Relaxed structures: Fm-3m Ag(111) on P3112 V6C5(0001)

3 cells of Ag(111) on 1 of V6C5(0001), with [11-2] along [11-20]; the film is strained by +1.5% and +1.5% in the plane and −1.0% along its normal. The learned potential PET-MAD placed the film on the substrate, for up to three pairs of terminations. DFT then relaxed up to 6 Å on each side of the interface, with the rest of the substrate held and the rest of the film rigid, and the same atoms of each slab alone.

The interface (Ag15C15V18), relaxed in r2SCAN+rVV10:
48
Lattice="5.0746 0 0 -2.5373 4.3947 0 0 0 38.4" pbc="T T F"
C 1.678 1.011 6.893
V 3.241 0.992 7.991
V -1.624 4.042 7.99
V 0.9 2.354 8.093
C -0.002 0.986 9.1
C 2.537 2.451 9.1
C 0 3.914 9.089
V 1.753 0.875 10.338
V -0.956 2.45 10.252
V 1.745 4.01 10.252
C 3.393 0.968 11.491
C -1.685 3.898 11.491
V -0.07 0.863 12.708
V 2.672 2.443 12.697
V -0.061 4.011 12.781
C 1.692 0.977 13.874
C -0.824 2.454 13.874
C 1.673 3.896 13.874
V 0.906 2.336 14.967
V -1.825 3.903 15.041
V 3.452 1.092 15.052
C 0.003 0.988 16.257
C 2.533 2.446 16.258
V 1.624 1.088 17.493
V -0.914 2.337 17.505
V 1.816 3.91 17.454
C 3.371 0.97 18.648
C 0.83 2.454 18.643
C -1.697 3.909 18.651
V 0.077 3.912 19.68
V -0.067 0.892 19.771
V 2.471 2.529 19.77
C 1.681 3.903 20.917
Ag 3.315 1.073 22.213
Ag 0.777 2.353 22.213
Ag -1.586 3.912 22.215
Ag -0.017 0.969 24.547
Ag 2.519 2.442 24.551
Ag -0.008 3.902 24.555
Ag 1.678 0.977 26.871
Ag -0.859 2.442 26.871
Ag 1.678 3.907 26.871
Ag 3.371 0.974 29.194
Ag 0.834 2.439 29.194
Ag -1.703 3.904 29.194
Ag -0.012 0.977 31.523
Ag 2.525 2.442 31.523
Ag -0.012 3.906 31.523

The strained slab of Fm-3m Ag(111) alone (Ag15), relaxed in r2SCAN+rVV10:
15
Lattice="5.0746 0 0 -2.5373 4.3947 0 0 0 22.4" pbc="T T F"
Ag 3.365 0.976 6.551
Ag 0.827 2.439 6.553
Ag -1.708 3.905 6.551
Ag -0.017 0.972 8.881
Ag 2.521 2.441 8.881
Ag -0.013 3.904 8.881
Ag 1.676 0.974 11.197
Ag -0.861 2.439 11.197
Ag 1.676 3.904 11.197
Ag 3.369 0.971 13.519
Ag 0.832 2.436 13.519
Ag -1.706 3.901 13.519
Ag -0.014 0.974 15.849
Ag 2.523 2.439 15.849
Ag -0.014 3.904 15.849
